Relaxed point defects in MgGa2SiN4 (I-42m)

Each is one defect in a periodic cell, named by the atoms that it adds and removes. Nearby atoms may have rearranged, and its site needn't be the most stable one. Unless it was free, the lattice is the bulk crystal's, which may come from another functional.

Si in place of one Mg atom (Ga20Mg9N40Si11), loosely relaxed in r2SCAN:
80
Lattice="-4.538 0 8.5054 -9.076 4.538 0 -6.807 -6.807 -4.2527" pbc="T T T"
N -7.872 -5.734 -3.42
N -9.988 -3.612 -3.236
Ga -6.774 -4.584 -2.15
Ga -11.346 -4.53 -2.166
Ga -9.047 -2.295 -2.129
Ga -13.626 -2.23 -2.084
Ga -11.307 0.023 -2.124
N -10.323 -5.789 -1.107
N -12.345 -3.273 -1.046
N -7.797 -3.325 -1.042
N -14.89 -1.259 -0.976
N -10.33 -1.286 -1.042
N -5.801 -1.271 -0.999
N -7.807 1.238 -1.03
N -12.321 1.275 -1.01
Si -6.858 2.329 -0.068
Mg -9.071 -4.575 -0.001
Si -15.907 -2.271 0.041
Si -11.338 -2.277 -0.014
Si -6.809 -2.3 -0.003
Mg -13.608 0.01 0.017
Mg -9.084 -0.001 -0.02
Mg -4.567 0.026 0.029
Si -11.375 2.278 0.048
N -14.869 -3.277 1.03
N -10.33 -3.291 1.005
N -5.821 -3.297 1.042
N -12.34 -1.278 1.017
N -7.831 -1.286 0.999
N -10.34 1.273 1.036
N -5.879 1.34 1.015
N -7.917 3.394 0.986
N -16.944 -1.31 1.081
N -3.305 -1.269 1.053
Ga -11.349 -4.526 2.099
Ga -13.619 -2.261 2.139
Ga -9.074 -2.283 2.122
Ga -4.56 -2.28 2.145
Ga -15.908 -0.04 2.142
Ga -11.342 -0.02 2.127
Ga -6.843 0.011 2.084
Ga -2.229 -0.03 2.09
Ga -18.292 -2.382 2.182
Ga -9.093 2.284 2.152
N -17.099 -3.536 3.237
N -12.592 -3.538 3.21
N -8.082 -3.546 3.24
N -10.071 -1.017 3.228
N -5.582 -0.98 3.176
N -12.612 0.978 3.216
N -8.08 1.009 3.221
N -10.074 3.539 3.238
N -10.165 -5.5 3.342
N -14.619 -1.003 3.261
Si -13.548 -4.6 4.2
Mg -6.786 -2.27 4.245
Si -4.525 -0.001 4.162
Mg -11.322 2.23 4.203
Mg -6.803 2.27 4.238
Si -9.072 -4.498 4.307
Mg -15.853 -2.29 4.279
Mg -11.334 -2.276 4.26
Si -13.609 0.014 4.278
Si -9.07 -0.008 4.251
N -12.584 3.506 5.08
N -5.512 0.993 5.242
N -10.065 -3.506 5.327
N -17.142 -0.994 5.298
N -12.601 -1.013 5.279
N -8.055 -1.013 5.27
N -10.069 0.992 5.28
N -14.578 1.056 5.314
Ga -9.059 -2.248 6.415
Ga -11.339 -0.013 6.388
Ga -6.809 0.011 6.351
Ga -9.064 2.266 6.383
Ga -13.508 2.408 6.418
N -7.8 1.24 7.471
N -5.824 -1.173 7.587
Si -13.412 4.353 8.226

Si in place of one Mg atom (Ga20Mg9N40Si11, charge +2), loosely relaxed in HSE06:
80
Lattice="-4.538 0 8.5054 -9.076 4.538 0 -6.807 -6.807 -4.2527" pbc="T T T"
N -7.905 -5.701 -3.343
N -10.006 -3.615 -3.214
Ga -11.35 -4.541 -2.137
Ga -6.761 -4.539 -2.092
Ga -9.056 -2.28 -2.131
Ga -13.614 -2.229 -2.096
Ga -11.32 0.008 -2.123
N -10.33 -5.812 -1.065
N -12.36 -3.273 -1.051
N -7.8 -3.298 -1.039
N -14.872 -1.261 -0.989
N -10.341 -1.29 -1.039
N -5.805 -1.274 -1.015
N -12.265 1.344 -1.042
N -7.823 1.281 -1.036
Mg -13.622 -4.528 -0.007
Mg -9.078 -4.543 -0.009
Si -15.883 -2.266 0.031
Si -11.35 -2.278 -0.006
Si -6.808 -2.284 0.006
Mg -13.572 0.035 0.006
Mg -9.078 -0.014 -0.008
Mg -4.573 0.022 0.021
Si -11.31 2.307 0.046
Si -6.844 2.305 -0.041
N -7.972 3.438 0.91
N -14.879 -3.27 1.046
N -10.356 -3.305 1.024
N -5.807 -3.285 1.033
N -16.916 -1.273 1.046
N -12.339 -1.27 1.023
N -7.824 -1.288 1.027
N -3.27 -1.248 1.026
N -10.327 1.274 1.03
N -5.885 1.336 1.035
Ga -11.382 -4.544 2.096
Ga -18.155 -2.306 2.106
Ga -13.61 -2.258 2.132
Ga -9.099 -2.284 2.121
Ga -4.542 -2.278 2.124
Ga -15.884 -0.024 2.13
Ga -11.339 -0.01 2.13
Ga -6.833 -0.002 2.115
Ga -2.263 -0.041 2.145
Ga -9.115 2.273 2.15
N -8.151 -3.619 3.207
N -17.153 -3.524 3.229
N -12.592 -3.549 3.223
N -14.615 -1.006 3.244
N -10.065 -1.003 3.231
N -5.546 -0.997 3.199
N -12.609 0.996 3.22
N -8.081 1.025 3.21
N -10.072 3.542 3.249
N -10.235 -5.697 3.352
Si -13.576 -4.573 4.212
Mg -6.834 -2.295 4.201
Si -4.537 -0.003 4.22
Si -9.098 -4.569 4.305
Mg -15.849 -2.296 4.276
Mg -11.337 -2.264 4.261
Si -13.61 0.005 4.257
Si -9.069 0.009 4.252
Mg -11.34 2.247 4.251
N -5.538 1.002 5.247
N -10.075 -3.541 5.303
N -17.143 -1.016 5.295
N -12.611 -0.999 5.284
N -8.042 -1 5.271
N -14.622 1.03 5.277
N -10.071 0.997 5.293
N -12.611 3.535 5.252
Ga -6.806 0.035 6.345
Ga -13.583 2.27 6.342
Ga -9.059 -2.242 6.384
Ga -11.342 -0.009 6.382
Ga -9.071 2.266 6.381
N -7.8 1.248 7.482
N -5.644 -1.106 7.592
Si -4.538 0 8.502

Si in place of one Mg atom (Ga20Mg9N40Si11), loosely relaxed in HSE06:
80
Lattice="-4.538 0 8.5054 -9.076 4.538 0 -6.807 -6.807 -4.2527" pbc="T T T"
N -7.875 -5.729 -3.411
N -9.993 -3.609 -3.233
Ga -6.778 -4.585 -2.151
Ga -11.346 -4.532 -2.165
Ga -9.05 -2.293 -2.133
Ga -13.627 -2.229 -2.085
Ga -11.312 0.023 -2.125
N -10.325 -5.795 -1.112
N -12.345 -3.269 -1.05
N -7.795 -3.316 -1.048
N -14.89 -1.259 -0.982
N -10.338 -1.29 -1.046
N -5.8 -1.276 -1.002
N -7.798 1.239 -1.03
N -12.316 1.283 -1.012
Si -6.855 2.328 -0.06
Mg -9.072 -4.575 -0.006
Si -15.906 -2.266 0.042
Si -11.338 -2.28 -0.011
Si -6.81 -2.298 -0.001
Mg -13.607 0.012 0.015
Mg -9.085 -0.003 -0.026
Mg -4.564 0.026 0.028
Si -11.372 2.282 0.051
N -14.871 -3.276 1.03
N -10.332 -3.292 1.011
N -5.821 -3.293 1.043
N -12.34 -1.28 1.019
N -7.831 -1.285 1.003
N -10.338 1.273 1.037
N -5.878 1.335 1.023
N -7.916 3.393 0.994
N -16.939 -1.304 1.079
N -3.304 -1.271 1.06
Ga -11.352 -4.528 2.105
Ga -13.619 -2.262 2.135
Ga -9.075 -2.281 2.121
Ga -4.559 -2.283 2.146
Ga -15.909 -0.036 2.14
Ga -11.341 -0.02 2.123
Ga -6.84 0.007 2.088
Ga -2.225 -0.028 2.087
Ga -18.294 -2.383 2.18
Ga -9.097 2.287 2.151
N -17.103 -3.542 3.232
N -12.599 -3.541 3.208
N -8.089 -3.549 3.237
N -10.067 -1.01 3.227
N -5.575 -0.979 3.175
N -12.614 0.97 3.212
N -8.084 1.009 3.214
N -10.069 3.543 3.237
N -10.161 -5.495 3.342
N -14.617 -1 3.252
Si -13.545 -4.599 4.211
Mg -6.787 -2.271 4.245
Si -4.522 -0.002 4.166
Mg -11.323 2.23 4.199
Mg -6.801 2.267 4.24
Si -9.074 -4.499 4.31
Mg -15.855 -2.289 4.271
Mg -11.335 -2.277 4.258
Si -13.613 0.014 4.279
Si -9.068 -0.004 4.255
N -12.583 3.504 5.079
N -10.065 -3.507 5.332
N -17.146 -0.996 5.299
N -12.603 -1.011 5.281
N -8.054 -1.008 5.276
N -14.585 1.049 5.314
N -10.071 0.99 5.285
N -5.51 0.988 5.25
Ga -9.058 -2.249 6.411
Ga -11.34 -0.015 6.388
Ga -6.808 0.015 6.359
Ga -9.062 2.267 6.381
Ga -13.503 2.407 6.417
N -7.797 1.251 7.471
N -5.827 -1.181 7.582
Si -13.403 4.343 8.215

Si in place of one Mg atom (Ga20Mg9N40Si11, charge +1, atomic moments summing to 0.5 μB), relaxed in HSE06:
80
Lattice="-4.538 0 8.5054 -9.076 4.538 0 -6.807 -6.807 -4.2527" pbc="T T T"
N -7.906 -5.701 -3.353
N -10.004 -3.613 -3.222
Ga -11.346 -4.543 -2.142
Ga -6.761 -4.545 -2.1
Ga -9.053 -2.281 -2.135
Ga -13.612 -2.235 -2.102
Ga -11.318 0.002 -2.13
N -10.328 -5.811 -1.067
N -12.357 -3.277 -1.053
N -7.799 -3.299 -1.041
N -14.87 -1.265 -0.993
N -10.336 -1.291 -1.04
N -5.801 -1.273 -1.018
N -12.268 1.333 -1.044
N -7.822 1.276 -1.041
Mg -9.073 -4.548 -0.013
Si -15.881 -2.271 0.024
Si -11.346 -2.282 -0.011
Si -6.803 -2.287 -0.001
Mg -13.572 0.028 0.001
Mg -9.074 -0.017 -0.011
Mg -4.564 0.017 0.016
Si -11.31 2.299 0.038
Si -6.835 2.296 -0.049
N -7.959 3.425 0.898
N -14.874 -3.273 1.038
N -10.348 -3.304 1.017
N -5.802 -3.288 1.026
N -16.907 -1.275 1.038
N -12.334 -1.272 1.016
N -7.817 -1.29 1.019
N -3.263 -1.254 1.021
N -10.323 1.27 1.023
N -5.875 1.328 1.026
Ga -11.374 -4.548 2.092
Ga -18.152 -2.308 2.1
Ga -13.606 -2.261 2.124
Ga -9.092 -2.286 2.115
Ga -4.538 -2.28 2.119
Ga -15.879 -0.025 2.125
Ga -11.336 -0.012 2.126
Ga -6.827 -0.005 2.11
Ga -2.258 -0.039 2.139
Ga -9.106 2.27 2.144
N -12.588 -3.55 3.218
N -8.143 -3.615 3.205
N -17.148 -3.526 3.224
N -14.612 -1.01 3.24
N -10.064 -1.009 3.228
N -5.544 -1 3.196
N -12.605 0.995 3.217
N -8.076 1.019 3.208
N -10.07 3.536 3.244
N -10.227 -5.698 3.349
Si -13.575 -4.573 4.206
Mg -6.827 -2.297 4.201
Si -13.606 0.002 4.25
Si -9.065 0.002 4.246
Si -4.534 -0.005 4.214
Mg -11.337 2.246 4.248
Mg -6.811 2.274 4.242
Si -9.094 -4.571 4.297
Mg -15.847 -2.297 4.271
Mg -11.334 -2.269 4.257
N -5.532 0.999 5.242
N -12.608 3.534 5.243
N -10.07 -3.544 5.296
N -17.141 -1.018 5.287
N -12.608 -1.003 5.276
N -8.041 -1.007 5.264
N -14.617 1.023 5.27
N -10.066 0.993 5.284
Ga -6.8 0.027 6.34
Ga -13.583 2.271 6.337
Ga -9.057 -2.247 6.38
Ga -11.338 -0.011 6.376
Ga -9.069 2.263 6.374
N -7.798 1.244 7.476
N -5.645 -1.115 7.594
Si -13.607 4.533 8.5

One interstitial N atom (Ga20Mg10N41Si10, atomic moments summing to 0.8 μB), loosely relaxed in r2SCAN:
81
Lattice="-4.538 0 8.5054 -9.076 4.538 0 -6.807 -6.807 -4.2527" pbc="T T T"
Mg -15.869 -2.27 -4.236
N -10.06 -3.568 -3.262
N -8.073 -5.564 -3.225
Ga -11.31 -4.647 -2.212
Ga -8.993 -2.303 -2.218
Ga -6.821 -4.545 -2.135
Ga -13.616 -2.263 -2.083
Ga -11.383 -0.002 -2.078
N -12.293 -3.401 -1.155
N -10.231 -1.32 -1.158
N -10.323 -5.822 -1.014
N -7.808 -3.284 -1.023
N -14.922 -1.267 -1.023
N -5.83 -1.264 -1.025
N -12.372 1.317 -1.022
N -7.83 1.275 -1.022
Si -11.184 -2.435 -0.246
Mg -9.049 -4.562 0.008
Mg -13.596 -4.514 0.001
Si -15.887 -2.257 0.026
Si -6.842 -2.245 0.01
Mg -9.114 -0.001 -0.021
Mg -4.539 -0.031 -0.024
Mg -13.735 0.115 -0.046
Si -11.37 2.285 0.016
Si -6.816 2.261 0.004
N -12.325 -1.293 0.216
N -10.338 -3.273 1.008
N -7.852 -1.235 1.017
N -5.812 1.214 0.979
N -10.371 1.263 1.044
N -7.809 3.266 1.039
N -14.86 -3.247 1.056
N -5.864 -3.217 1.069
N -16.88 -1.26 1.063
N -3.29 -1.263 1.051
N -12.736 -0.877 1.442
Ga -11.354 -4.53 2.124
Ga -9.09 -2.237 2.125
Ga -6.826 0.005 2.129
Ga -2.259 -0.022 2.143
Ga -9.078 2.275 2.137
Ga -18.154 -2.245 2.167
Ga -4.564 -2.248 2.162
Ga -15.898 0.024 2.174
Ga -13.746 -2.256 2.316
Ga -11.361 0.15 2.305
N -10.093 -5.516 3.246
N -12.608 -3.538 3.241
N -8.107 -3.501 3.248
N -10.077 -0.969 3.242
N -8.067 1.026 3.243
N -17.149 -3.529 3.252
N -5.567 -0.977 3.254
N -10.079 3.526 3.264
N -14.717 -0.965 3.378
N -12.656 1.117 3.365
Si -13.601 -4.571 4.244
Mg -11.338 -2.246 4.224
Si -9.097 -4.514 4.275
Mg -6.819 -2.26 4.279
Si -13.65 0.047 4.325
Si -9.065 0.025 4.269
Si -4.547 0.014 4.269
Mg -11.351 2.33 4.346
Mg -15.939 -2.272 4.36
N -12.58 -0.981 5.246
N -10.107 -3.51 5.286
N -17.195 -0.979 5.318
N -8.076 -0.985 5.286
N -14.652 1.036 5.347
N -10.074 1.023 5.294
N -5.549 1.025 5.285
N -12.629 3.578 5.327
Ga -9.094 -2.243 6.372
Ga -11.351 0.018 6.385
Ga -6.8 0.003 6.384
Ga -13.635 2.297 6.41
Ga -9.07 2.278 6.401
N -5.812 -1.244 7.519
N -7.81 1.252 7.48

One interstitial N atom (Ga20Mg10N41Si10, charge +3), loosely relaxed in HSE06:
81
Lattice="-4.538 0 8.5054 -9.076 4.538 0 -6.807 -6.807 -4.2527" pbc="T T T"
N -8.073 -5.546 -3.199
N -10.075 -3.537 -3.206
Ga -11.068 -0.362 -2.439
Ga -6.813 -4.553 -2.093
Ga -11.351 -4.53 -2.099
Ga -13.604 -2.286 -2.1
Ga -9.014 -2.326 -2.117
N -12.466 1.13 -1.569
N -10.358 -5.771 -0.96
N -12.339 -3.257 -1.002
N -7.783 -3.285 -0.994
N -14.899 -1.301 -1.027
N -10.303 -1.289 -1.008
N -5.831 -1.235 -1.006
N -7.834 1.271 -0.993
N -12.456 1.167 -0.438
Mg -13.579 -4.533 0.046
Si -15.9 -2.287 0.031
Si -11.333 -2.282 0.025
Si -6.817 -2.261 0.031
Mg -9.058 0.001 0.032
Mg -4.549 0.022 0.033
Si -6.809 2.267 0.021
Mg -9.074 -4.518 0.058
Mg -13.898 -0.285 0.35
Si -11.069 2.556 0.362
N -14.88 -3.275 1.049
N -7.806 3.286 1.04
N -10.338 -3.257 1.067
N -5.805 -3.241 1.071
N -16.874 -1.261 1.058
N -12.313 -1.269 1.071
N -7.804 -1.258 1.056
N -3.266 -1.206 1.119
N -10.282 1.284 1.114
N -5.808 1.277 1.053
Ga -11.338 -4.551 2.133
Ga -18.156 -2.282 2.134
Ga -9.066 -2.254 2.147
Ga -6.791 0.007 2.147
Ga -13.609 -2.336 2.172
Ga -4.549 -2.253 2.192
Ga -15.93 0.015 2.191
Ga -11.326 0 2.177
Ga -2.257 0.1 2.246
Ga -8.977 2.314 2.226
N -10.06 -5.531 3.225
N -17.173 -3.569 3.211
N -12.623 -3.582 3.234
N -14.601 -0.998 3.229
N -12.59 1.013 3.225
N -8.075 -3.512 3.268
N -10.06 -0.996 3.263
N -5.541 -0.992 3.257
N -8.033 1.021 3.261
N -10.09 3.533 3.26
Si -9.074 -4.537 4.241
Mg -15.878 -2.369 4.163
Mg -11.411 -2.283 4.163
Si -13.563 0 4.227
Si -9.067 0.05 4.246
Mg -11.298 -6.756 4.267
Si -13.625 -4.557 4.278
Mg -6.805 -2.253 4.272
Si -4.549 0.004 4.293
Mg -11.351 2.279 4.282
N -10.115 -3.548 5.267
N -17.147 -1.045 5.251
N -12.601 -1.011 5.282
N -8.074 -0.979 5.285
N -14.586 1.001 5.264
N -10.085 1.001 5.29
N -5.55 0.986 5.328
N -12.629 3.529 5.309
Ga -9.437 -1.999 6.075
Ga -6.83 0.029 6.417
Ga -11.393 0.059 6.39
Ga -9.083 2.249 6.388
Ga -13.599 2.264 6.408
N -5.826 -1.281 7.516
N -7.827 1.259 7.51

One interstitial N atom (Ga20Mg10N41Si10, charge +2, atomic moments summing to 0.7 μB), loosely relaxed in HSE06:
81
Lattice="-4.538 0 8.5054 -9.076 4.538 0 -6.807 -6.807 -4.2527" pbc="T T T"
N -10.073 -3.552 -3.25
N -8.077 -5.573 -3.211
Ga -11.332 -4.635 -2.202
Ga -9.001 -2.295 -2.202
Ga -6.836 -4.546 -2.144
Ga -13.643 -2.258 -2.142
Ga -11.365 0.029 -2.145
N -12.332 -3.341 -1.128
N -10.28 -1.282 -1.128
N -10.339 -5.811 -1.021
N -7.812 -3.28 -1.021
N -14.9 -1.278 -1.019
N -5.82 -1.273 -1.027
N -12.347 1.289 -1.025
N -7.822 1.275 -1.039
Si -11.153 -2.463 -0.281
Mg -13.816 0.201 -0.173
Mg -9.054 -4.569 0.005
Mg -13.608 -4.533 0.002
Si -15.894 -2.259 0.029
Si -6.84 -2.243 0.007
Mg -9.085 0.012 -0.019
Mg -4.543 -0.029 -0.01
Si -11.359 2.287 0.014
Si -6.82 2.262 -0.008
N -12.346 -1.268 0.38
N -10.364 -3.249 1.005
N -3.281 -1.271 1.049
N -7.841 -1.24 1.021
N -5.821 1.234 0.99
N -10.34 1.28 1.043
N -7.809 3.279 1.019
N -14.881 -3.273 1.055
N -5.851 -3.228 1.071
N -16.881 -1.261 1.061
N -12.639 -0.976 1.498
Ga -11.362 -4.54 2.118
Ga -9.076 -2.238 2.115
Ga -4.561 -2.23 2.149
Ga -6.82 0.008 2.126
Ga -2.268 -0.024 2.149
Ga -9.044 2.308 2.141
Ga -18.164 -2.241 2.161
Ga -15.919 0.027 2.156
Ga -13.903 -2.442 2.441
Ga -11.169 0.305 2.428
N -10.098 -5.506 3.234
N -17.158 -3.53 3.237
N -8.108 -3.501 3.235
N -5.557 -0.975 3.24
N -8.073 1.019 3.235
N -12.61 -3.551 3.261
N -14.691 -0.974 3.321
N -10.061 -0.984 3.253
N -12.634 1.084 3.312
N -10.073 3.532 3.26
Mg -11.333 -2.256 4.248
Si -13.613 -4.59 4.275
Si -9.105 -4.505 4.261
Mg -6.812 -2.249 4.256
Si -13.63 0.029 4.304
Si -9.04 0.019 4.286
Si -4.553 0.019 4.266
Mg -15.971 -2.272 4.361
Mg -11.354 2.36 4.37
N -10.1 -3.517 5.301
N -17.194 -0.966 5.305
N -12.591 -0.988 5.254
N -8.059 -0.989 5.294
N -14.633 1.029 5.299
N -10.084 1.005 5.28
N -5.555 1.026 5.286
N -12.642 3.583 5.326
Ga -9.083 -2.234 6.361
Ga -11.35 0.005 6.387
Ga -6.795 0.003 6.392
Ga -9.104 2.239 6.407
Ga -13.632 2.292 6.397
N -5.815 -1.262 7.502
N -7.813 1.254 7.486
Mg -4.54 0 8.498

One interstitial N atom (Ga20Mg10N41Si10, charge +1, atomic moments summing to 1.4 μB), loosely relaxed in HSE06:
81
Lattice="-4.538 0 8.5054 -9.076 4.538 0 -6.807 -6.807 -4.2527" pbc="T T T"
N -10.066 -3.561 -3.255
N -8.071 -5.566 -3.218
Ga -11.325 -4.638 -2.211
Ga -8.996 -2.296 -2.215
Ga -6.824 -4.547 -2.139
Ga -13.639 -2.271 -2.132
Ga -11.368 0.017 -2.13
N -12.313 -3.365 -1.16
N -10.261 -1.305 -1.162
N -10.334 -5.819 -1.026
N -7.804 -3.281 -1.027
N -14.9 -1.276 -1.021
N -5.821 -1.273 -1.028
N -12.357 1.289 -1.022
N -7.827 1.272 -1.035
Si -11.18 -2.439 -0.278
Mg -13.759 0.14 -0.105
Mg -9.055 -4.562 -0.003
Mg -13.603 -4.515 -0.002
Si -15.89 -2.257 0.028
Si -6.832 -2.253 0.007
Mg -9.101 -0.002 -0.023
Mg -4.541 -0.03 -0.019
Si -11.364 2.282 0.014
Si -6.822 2.26 -0.007
N -12.314 -1.307 0.383
N -10.356 -3.255 0.989
N -3.285 -1.269 1.048
N -7.839 -1.247 1.019
N -5.82 1.225 0.981
N -10.358 1.27 1.045
N -7.817 3.269 1.022
N -14.874 -3.254 1.061
N -5.842 -3.238 1.071
N -16.883 -1.256 1.058
N -12.611 -1 1.566
Ga -11.362 -4.526 2.114
Ga -9.09 -2.235 2.113
Ga -6.824 0.008 2.125
Ga -2.262 -0.023 2.141
Ga -9.066 2.29 2.138
Ga -18.161 -2.238 2.162
Ga -4.561 -2.231 2.163
Ga -15.918 0.026 2.17
Ga -13.834 -2.339 2.385
Ga -11.272 0.234 2.371
N -10.099 -5.503 3.233
N -17.159 -3.529 3.241
N -8.115 -3.498 3.238
N -10.067 -0.97 3.247
N -5.563 -0.971 3.244
N -8.07 1.024 3.236
N -12.614 -3.54 3.251
N -10.074 3.534 3.259
N -14.72 -0.96 3.363
N -12.647 1.116 3.351
Mg -11.334 -2.25 4.238
Si -13.606 -4.578 4.26
Si -9.106 -4.507 4.266
Mg -6.821 -2.247 4.262
Si -13.644 0.047 4.315
Si -9.053 0.026 4.279
Si -4.551 0.021 4.267
Mg -15.956 -2.273 4.36
Mg -11.352 2.35 4.361
N -12.586 -0.98 5.247
N -10.104 -3.513 5.294
N -17.201 -0.973 5.309
N -8.07 -0.986 5.293
N -14.648 1.04 5.322
N -10.077 1.017 5.292
N -5.554 1.029 5.283
N -12.638 3.586 5.329
Ga -9.086 -2.243 6.367
Ga -11.348 0.01 6.384
Ga -6.8 0.006 6.386
Ga -13.634 2.295 6.4
Ga -9.086 2.262 6.406
N -5.819 -1.258 7.504
N -7.809 1.256 7.483
Mg -4.537 0 8.5

One interstitial N atom (Ga20Mg10N41Si10, atomic moments summing to 0.8 μB), loosely relaxed in HSE06:
81
Lattice="-4.538 0 8.5054 -9.076 4.538 0 -6.807 -6.807 -4.2527" pbc="T T T"
Mg -15.871 -2.272 -4.239
N -10.061 -3.567 -3.256
N -8.073 -5.563 -3.223
Ga -11.314 -4.644 -2.211
Ga -8.992 -2.299 -2.22
Ga -6.821 -4.545 -2.136
Ga -13.617 -2.261 -2.086
Ga -11.387 -0.003 -2.079
N -12.293 -3.396 -1.159
N -10.236 -1.324 -1.163
N -10.326 -5.827 -1.023
N -7.805 -3.279 -1.029
N -14.925 -1.27 -1.026
N -5.83 -1.268 -1.029
N -12.368 1.321 -1.022
N -7.822 1.277 -1.024
Si -11.185 -2.434 -0.246
Mg -9.05 -4.562 0.002
Mg -13.597 -4.516 0.001
Si -15.886 -2.255 0.032
Si -6.843 -2.244 0.009
Mg -9.112 -0.002 -0.024
Mg -4.539 -0.031 -0.025
Mg -13.733 0.113 -0.043
Si -11.368 2.285 0.022
Si -6.816 2.262 0.008
N -12.325 -1.294 0.226
N -10.338 -3.271 1.007
N -7.85 -1.236 1.022
N -5.813 1.214 0.983
N -10.369 1.263 1.048
N -7.809 3.266 1.043
N -14.861 -3.247 1.06
N -5.866 -3.214 1.07
N -16.883 -1.259 1.066
N -3.292 -1.265 1.056
N -12.729 -0.885 1.449
Ga -11.353 -4.529 2.12
Ga -9.09 -2.238 2.124
Ga -6.823 0.004 2.13
Ga -2.256 -0.024 2.14
Ga -9.079 2.277 2.138
Ga -4.564 -2.251 2.164
Ga -18.156 -2.244 2.166
Ga -15.898 0.024 2.171
Ga -13.751 -2.256 2.319
Ga -11.359 0.151 2.306
N -10.091 -5.513 3.242
N -17.155 -3.533 3.247
N -12.611 -3.54 3.236
N -8.109 -3.506 3.243
N -10.07 -0.964 3.24
N -8.07 1.022 3.238
N -5.56 -0.974 3.253
N -10.073 3.532 3.263
N -14.718 -0.96 3.376
N -12.656 1.113 3.364
Si -13.601 -4.567 4.248
Mg -11.337 -2.245 4.222
Si -9.099 -4.512 4.275
Mg -6.82 -2.259 4.276
Si -13.653 0.049 4.326
Si -9.065 0.029 4.274
Si -4.543 0.015 4.272
Mg -11.35 2.331 4.343
Mg -15.94 -2.273 4.356
N -12.58 -0.978 5.246
N -10.107 -3.511 5.289
N -17.197 -0.978 5.317
N -8.075 -0.984 5.289
N -10.074 1.024 5.3
N -5.548 1.021 5.289
N -12.632 3.576 5.332
N -14.656 1.032 5.351
Ga -9.093 -2.244 6.37
Ga -11.35 0.015 6.384
Ga -6.802 0.003 6.386
Ga -13.635 2.29 6.409
Ga -9.069 2.278 6.402
N -5.815 -1.252 7.513
N -7.805 1.257 7.48

One interstitial N atom (Ga20Mg10N41Si10, charge -1), loosely relaxed in HSE06:
81
Lattice="-4.538 0 8.5054 -9.076 4.538 0 -6.807 -6.807 -4.2527" pbc="T T T"
Mg -15.864 -2.268 -4.236
N -10.038 -3.557 -3.272
N -8.074 -5.555 -3.243
Ga -11.287 -4.662 -2.26
Ga -9.021 -2.278 -2.198
Ga -6.832 -4.528 -2.145
Ga -11.375 -0.007 -2.087
Ga -13.603 -2.249 -2.046
N -12.241 -3.424 -1.267
N -10.268 -1.304 -1.116
N -10.316 -5.838 -1.044
N -7.812 -3.264 -1.036
N -14.974 -1.26 -1.048
N -5.823 -1.278 -1.033
N -12.36 1.279 -0.999
N -7.82 1.28 -1.028
Si -11.259 -2.425 -0.224
Mg -9.056 -4.551 -0.02
Mg -13.554 -4.401 0.019
Si -6.832 -2.255 0.009
Si -15.91 -2.248 0.029
Mg -13.678 0.004 0.004
Mg -9.105 0 -0.014
Mg -4.53 -0.041 -0.045
Si -11.355 2.277 0.02
Si -6.818 2.265 0.013
N -12.599 -1.693 0.366
N -10.308 -3.272 0.987
N -3.289 -1.274 1.043
N -7.831 -1.234 1.024
N -5.808 1.194 0.954
N -10.328 1.294 1.047
N -7.802 3.274 1.047
N -14.926 -3.238 1.081
N -5.854 -3.239 1.057
N -16.904 -1.243 1.06
N -12.679 -0.845 1.535
Ga -11.339 -4.501 2.104
Ga -9.088 -2.234 2.113
Ga -6.814 0.018 2.137
Ga -2.249 -0.029 2.122
Ga -4.557 -2.272 2.157
Ga -18.158 -2.232 2.169
Ga -15.907 0.024 2.178
Ga -9.057 2.29 2.152
Ga -13.734 -2.213 2.274
Ga -11.33 0.157 2.276
N -10.093 -5.503 3.244
N -12.607 -3.527 3.21
N -8.113 -3.496 3.247
N -5.552 -0.976 3.246
N -10.034 -0.948 3.246
N -17.166 -3.526 3.255
N -8.037 1.05 3.266
N -10.088 3.529 3.259
N -14.759 -0.955 3.401
N -12.647 1.119 3.375
Si -13.587 -4.548 4.224
Mg -11.35 -2.216 4.193
Si -9.103 -4.502 4.277
Mg -6.817 -2.255 4.271
Si -13.66 0.048 4.312
Si -9.041 0.037 4.283
Si -4.539 0.022 4.261
Mg -11.35 2.327 4.348
Mg -15.952 -2.276 4.376
N -10.117 -3.494 5.277
N -17.209 -0.964 5.326
N -12.594 -0.974 5.254
N -8.064 -0.987 5.306
N -14.655 1.04 5.349
N -10.071 1.017 5.308
N -5.538 1.041 5.273
N -12.631 3.585 5.333
Ga -9.084 -2.267 6.382
Ga -11.351 0.008 6.383
Ga -6.79 0.022 6.376
Ga -13.633 2.293 6.404
Ga -9.081 2.288 6.406
N -5.816 -1.246 7.505
N -7.804 1.266 7.474
